Relaxed structures from a DFT study of trisilylamine adsorbed on bare Mo(110)

They can include metastable forms and reference structures, such as a clean host or a free molecule. Learned potentials proposed many of the starting structures, and made any amorphous part.

A slab (H9Mo64NSi3), relaxed in r2SCAN+rVV10 with the first 32 atoms held:
77
Lattice="10.8912 0 0 -3.6304 10.2683 0 0 0 28" pbc="T T F"
Mo 0.908 1.284 5
Mo 3.63 1.284 5
Mo 6.353 1.284 5
Mo 9.076 1.284 5
Mo 0 3.851 5
Mo 2.723 3.851 5
Mo 5.446 3.851 5
Mo 8.168 3.851 5
Mo -0.908 6.418 5
Mo 1.815 6.418 5
Mo 4.538 6.418 5
Mo 7.261 6.418 5
Mo -1.815 8.985 5
Mo 0.908 8.985 5
Mo 3.63 8.985 5
Mo 6.353 8.985 5
Mo 0 0 7.223
Mo 2.723 0 7.223
Mo 5.446 0 7.223
Mo 8.168 0 7.223
Mo -0.908 2.567 7.223
Mo 1.815 2.567 7.223
Mo 4.538 2.567 7.223
Mo 7.261 2.567 7.223
Mo -1.815 5.134 7.223
Mo 0.908 5.134 7.223
Mo 3.63 5.134 7.223
Mo 6.353 5.134 7.223
Mo -2.723 7.701 7.223
Mo 0 7.701 7.223
Mo 2.723 7.701 7.223
Mo 5.446 7.701 7.223
Mo 3.625 1.273 9.444
Mo 6.363 1.288 9.431
Mo 2.733 3.854 9.444
Mo 4.557 6.442 9.438
Mo 7.266 6.436 9.446
Mo -1.831 8.974 9.442
Mo 0.875 8.973 9.423
Mo 3.628 9 9.45
Mo 0.906 1.258 9.45
Mo 9.075 1.285 9.463
Mo -0.003 3.851 9.462
Mo 5.458 3.869 9.46
Mo 8.17 3.871 9.453
Mo -0.911 6.413 9.458
Mo 1.823 6.416 9.469
Mo 6.35 9.002 9.455
Mo 10.878 0.002 11.591
Mo 4.525 2.549 11.561
Mo 7.32 2.526 11.645
Mo -0.897 2.579 11.6
Mo 1.771 2.618 11.631
Mo -1.815 5.14 11.607
Mo 0.865 5.18 11.626
Mo -0.04 7.722 11.588
Mo 2.666 7.712 11.597
Mo 5.432 7.691 11.588
Mo 8.156 7.684 11.578
Mo 1.865 10.239 11.622
Mo 4.558 10.23 11.617
Mo 2.74 0.019 11.673
Mo 6.351 5.091 11.676
Mo 3.611 5.153 11.724
H 2.33 6.099 12.749
H 5.074 6.072 12.72
H 5.989 0.167 13.353
H 2.673 0.45 13.494
H 7.194 2.28 13.546
H 1.829 2.575 13.509
Si 3.103 3.587 13.647
Si 4.316 0.689 13.709
Si 6.044 3.419 13.674
N 4.51 2.468 13.845
H 6.347 3.961 15.026
H 2.751 4.105 14.998
H 4.35 0.109 15.076

A slab (H9Mo64NSi3), relaxed in rev-vdW-DF2 with the first 32 atoms held:
77
Lattice="10.9054 0 0 -3.6351 10.2817 0 0 0 28.0364" pbc="T T F"
Mo 0.909 1.286 5.007
Mo 3.635 1.286 5.007
Mo 6.361 1.286 5.007
Mo 9.088 1.286 5.007
Mo 0 3.856 5.007
Mo 2.727 3.856 5.007
Mo 5.453 3.856 5.007
Mo 8.179 3.856 5.007
Mo -0.909 6.426 5.007
Mo 1.817 6.426 5.007
Mo 4.544 6.426 5.007
Mo 7.27 6.426 5.007
Mo -1.817 8.997 5.007
Mo 0.909 8.997 5.007
Mo 3.635 8.997 5.007
Mo 6.361 8.997 5.007
Mo 0 0 7.232
Mo 2.727 0 7.232
Mo 5.453 0 7.232
Mo 8.179 0 7.232
Mo -0.909 2.57 7.232
Mo 1.817 2.57 7.232
Mo 4.544 2.57 7.232
Mo 7.27 2.57 7.232
Mo -1.817 5.141 7.232
Mo 0.909 5.141 7.232
Mo 3.635 5.141 7.232
Mo 6.361 5.141 7.232
Mo -2.727 7.711 7.232
Mo 0 7.711 7.232
Mo 2.727 7.711 7.232
Mo 5.453 7.711 7.232
Mo 0.906 1.287 9.445
Mo 8.179 3.856 9.437
Mo 3.632 1.29 9.473
Mo 6.362 1.255 9.452
Mo 9.08 1.272 9.456
Mo 0.009 3.867 9.456
Mo 2.727 3.88 9.461
Mo 5.455 3.856 9.473
Mo -0.88 6.435 9.451
Mo 1.831 6.443 9.462
Mo 4.552 6.42 9.481
Mo 7.27 6.424 9.473
Mo -1.823 8.998 9.473
Mo 0.907 8.998 9.47
Mo 3.624 8.977 9.462
Mo 6.338 8.988 9.461
Mo 5.452 -0.001 11.606
Mo -0.905 2.568 11.566
Mo 4.543 2.566 11.617
Mo 7.224 2.621 11.638
Mo 3.634 5.13 11.609
Mo 6.318 5.172 11.65
Mo 9.025 5.167 11.637
Mo -2.723 7.713 11.617
Mo 0 7.713 11.606
Mo 2.728 7.71 11.603
Mo 5.462 7.715 11.609
Mo -0.862 10.249 11.619
Mo 8.194 0.031 11.689
Mo 1.868 2.52 11.667
Mo 0.885 5.116 11.69
Mo -3.571 10.251 11.667
H 7.223 3.061 13.411
H 8.604 5.021 13.408
H 8.6 0.101 13.514
H 1.797 2.69 13.487
H 0.951 4.71 13.516
H 7.151 10.261 13.488
Si 0.604 1.5 13.676
Si 8.376 1.759 13.722
Si -0.686 4.368 13.722
N -0.883 2.552 13.835
H 1.091 1.157 15.049
H 7.886 1.607 15.127
H -0.709 4.881 15.127

A slab (H9Mo64NSi3), relaxed in vdW-DF2 with the first 32 atoms held:
77
Lattice="11.1831 0 0 -3.7277 10.5435 0 0 0 28.7504" pbc="T T F"
Mo 0.932 1.318 5.134
Mo 3.727 1.318 5.134
Mo 6.523 1.318 5.134
Mo 9.319 1.318 5.134
Mo 0 3.954 5.134
Mo 2.796 3.954 5.134
Mo 5.592 3.954 5.134
Mo 8.387 3.954 5.134
Mo -0.932 6.59 5.134
Mo 1.864 6.59 5.134
Mo 4.66 6.59 5.134
Mo 7.456 6.59 5.134
Mo -1.864 9.226 5.134
Mo 0.932 9.226 5.134
Mo 3.727 9.226 5.134
Mo 6.523 9.226 5.134
Mo 0 0 7.417
Mo 2.796 0 7.417
Mo 5.592 0 7.417
Mo 8.387 0 7.417
Mo -0.932 2.636 7.417
Mo 1.864 2.636 7.417
Mo 4.66 2.636 7.417
Mo 7.456 2.636 7.417
Mo -1.864 5.272 7.417
Mo 0.932 5.272 7.417
Mo 3.727 5.272 7.417
Mo 6.523 5.272 7.417
Mo -2.796 7.907 7.417
Mo 0 7.907 7.417
Mo 2.796 7.907 7.417
Mo 5.592 7.907 7.417
Mo 0.931 1.316 9.691
Mo 3.725 1.324 9.712
Mo 6.527 1.288 9.698
Mo 9.31 1.307 9.707
Mo 5.596 3.949 9.712
Mo 0.022 3.971 9.709
Mo 2.795 3.98 9.71
Mo 8.377 3.954 9.688
Mo -0.911 6.592 9.71
Mo 1.871 6.602 9.709
Mo 4.662 6.587 9.721
Mo 7.452 6.591 9.711
Mo -1.871 9.235 9.704
Mo 0.932 9.227 9.709
Mo 3.714 9.208 9.698
Mo 6.499 9.224 9.705
Mo 10.246 2.644 11.828
Mo 5.595 0.005 11.899
Mo 4.669 2.645 11.908
Mo -1.871 5.302 11.946
Mo 3.723 5.275 11.894
Mo 6.489 5.31 11.942
Mo -2.797 7.925 11.925
Mo 0.014 7.905 11.893
Mo 2.797 7.913 11.907
Mo 5.564 7.939 11.891
Mo -0.879 10.505 11.898
Mo 8.398 0.045 11.997
Mo 1.924 2.569 11.972
Mo 7.4 2.698 11.975
Mo 0.897 5.256 12.018
Mo -3.646 10.503 11.974
H 8.002 6.221 13.036
H 11.093 0.052 13.827
H 8.839 0.165 13.85
H 1.75 2.747 13.816
H 7.575 3.099 13.792
Si 0.605 1.551 14.043
H 0.744 4.777 14.002
Si 8.622 1.785 14.102
Si -0.803 4.422 14.101
N -0.903 2.569 14.171
H 1.114 1.207 15.395
H 8.14 1.618 15.496
H -1.099 4.904 15.48

A slab (H9Mo64NSi3), relaxed in rev-vdW-DF2 with the first 32 atoms held:
77
Lattice="10.9054 0 0 -3.6351 10.2817 0 0 0 28.0364" pbc="T T F"
Mo 0.909 1.286 5.007
Mo 3.635 1.286 5.007
Mo 6.361 1.286 5.007
Mo 9.088 1.286 5.007
Mo 0 3.856 5.007
Mo 2.727 3.856 5.007
Mo 5.453 3.856 5.007
Mo 8.179 3.856 5.007
Mo -0.909 6.426 5.007
Mo 1.817 6.426 5.007
Mo 4.544 6.426 5.007
Mo 7.27 6.426 5.007
Mo -1.817 8.997 5.007
Mo 0.909 8.997 5.007
Mo 3.635 8.997 5.007
Mo 6.361 8.997 5.007
Mo 0 0 7.232
Mo 2.727 0 7.232
Mo 5.453 0 7.232
Mo 8.179 0 7.232
Mo -0.909 2.57 7.232
Mo 1.817 2.57 7.232
Mo 4.544 2.57 7.232
Mo 7.27 2.57 7.232
Mo -1.817 5.141 7.232
Mo 0.909 5.141 7.232
Mo 3.635 5.141 7.232
Mo 6.361 5.141 7.232
Mo -2.727 7.711 7.232
Mo 0 7.711 7.232
Mo 2.727 7.711 7.232
Mo 5.453 7.711 7.232
Mo 6.369 1.29 9.443
Mo 4.561 6.444 9.448
Mo 0.909 1.258 9.464
Mo 3.622 1.273 9.457
Mo 9.089 1.292 9.466
Mo -0.004 3.855 9.471
Mo 2.741 3.857 9.453
Mo 5.464 3.868 9.473
Mo 8.178 3.874 9.466
Mo -0.912 6.421 9.465
Mo 1.825 6.418 9.467
Mo 7.277 6.444 9.453
Mo -1.827 8.986 9.455
Mo 0.887 8.993 9.454
Mo 3.639 9.008 9.453
Mo 6.361 9.009 9.462
Mo 4.54 2.538 11.575
Mo -0.907 2.571 11.611
Mo 1.767 2.622 11.633
Mo 9.081 5.135 11.623
Mo 0.861 5.196 11.623
Mo -0.048 7.732 11.6
Mo 2.679 7.715 11.636
Mo 5.46 7.683 11.595
Mo 8.17 7.686 11.601
Mo 1.822 10.239 11.63
Mo 4.558 10.248 11.627
Mo 7.26 10.269 11.595
Mo 2.741 0.011 11.706
Mo 7.327 2.511 11.673
Mo 6.358 5.086 11.693
Mo 3.61 5.161 11.733
H 5.086 6.065 12.747
H 2.353 6.105 12.786
H 3.098 9.362 12.753
H 1.838 2.554 13.515
H 2.763 0.43 13.609
H 7.153 2.243 13.57
Si 4.359 0.734 13.746
Si 6.059 3.455 13.714
Si 3.071 3.632 13.674
N 4.494 2.534 13.864
H 2.669 4.136 15.028
H 4.593 0.168 15.115
H 6.392 3.953 15.088

A slab (H9Mo64NSi3), relaxed in vdW-DF2 with the first 32 atoms held:
77
Lattice="11.1831 0 0 -3.7277 10.5435 0 0 0 28.7504" pbc="T T F"
Mo 0.932 1.318 5.134
Mo 3.727 1.318 5.134
Mo 6.523 1.318 5.134
Mo 9.319 1.318 5.134
Mo 0 3.954 5.134
Mo 2.796 3.954 5.134
Mo 5.592 3.954 5.134
Mo 8.387 3.954 5.134
Mo -0.932 6.59 5.134
Mo 1.864 6.59 5.134
Mo 4.66 6.59 5.134
Mo 7.456 6.59 5.134
Mo -1.864 9.226 5.134
Mo 0.932 9.226 5.134
Mo 3.727 9.226 5.134
Mo 6.523 9.226 5.134
Mo 0 0 7.417
Mo 2.796 0 7.417
Mo 5.592 0 7.417
Mo 8.387 0 7.417
Mo -0.932 2.636 7.417
Mo 1.864 2.636 7.417
Mo 4.66 2.636 7.417
Mo 7.456 2.636 7.417
Mo -1.864 5.272 7.417
Mo 0.932 5.272 7.417
Mo 3.727 5.272 7.417
Mo 6.523 5.272 7.417
Mo -2.796 7.907 7.417
Mo 0 7.907 7.417
Mo 2.796 7.907 7.417
Mo 5.592 7.907 7.417
Mo 0.94 1.294 9.711
Mo 3.723 1.3 9.704
Mo 6.533 1.318 9.696
Mo 9.322 1.319 9.711
Mo -0.003 3.953 9.713
Mo 2.804 3.959 9.707
Mo 5.604 3.979 9.72
Mo 8.381 3.974 9.714
Mo -0.937 6.585 9.708
Mo 1.875 6.587 9.721
Mo 4.684 6.61 9.692
Mo 7.461 6.61 9.698
Mo -1.881 9.216 9.696
Mo 0.897 9.222 9.68
Mo 3.721 9.243 9.704
Mo 6.521 9.244 9.703
Mo 4.654 2.618 11.826
Mo 11.173 0 11.898
Mo -0.915 2.646 11.903
Mo 1.813 2.711 11.945
Mo 0.868 5.334 11.926
Mo 9.31 5.281 11.913
Mo -0.056 7.937 11.892
Mo 2.724 7.927 11.905
Mo 5.574 7.891 11.892
Mo 8.366 7.888 11.89
Mo 4.7 10.493 11.914
Mo 2.826 0.024 12.001
Mo 7.542 2.573 11.954
Mo 6.509 5.194 12.024
Mo 1.931 10.498 11.961
Mo 3.684 5.284 12.06
H 5.211 6.234 13.032
H 2.392 6.277 13.07
H 6.039 0.211 13.761
H 2.83 0.51 13.859
H 7.342 2.345 13.911
H 2.005 2.7 13.884
Si 4.448 0.756 14.114
Si 6.253 3.5 14.079
Si 3.244 3.705 14.051
N 4.664 2.555 14.17
H 2.906 4.176 15.424
H 4.456 0.204 15.491
H 6.56 3.941 15.469
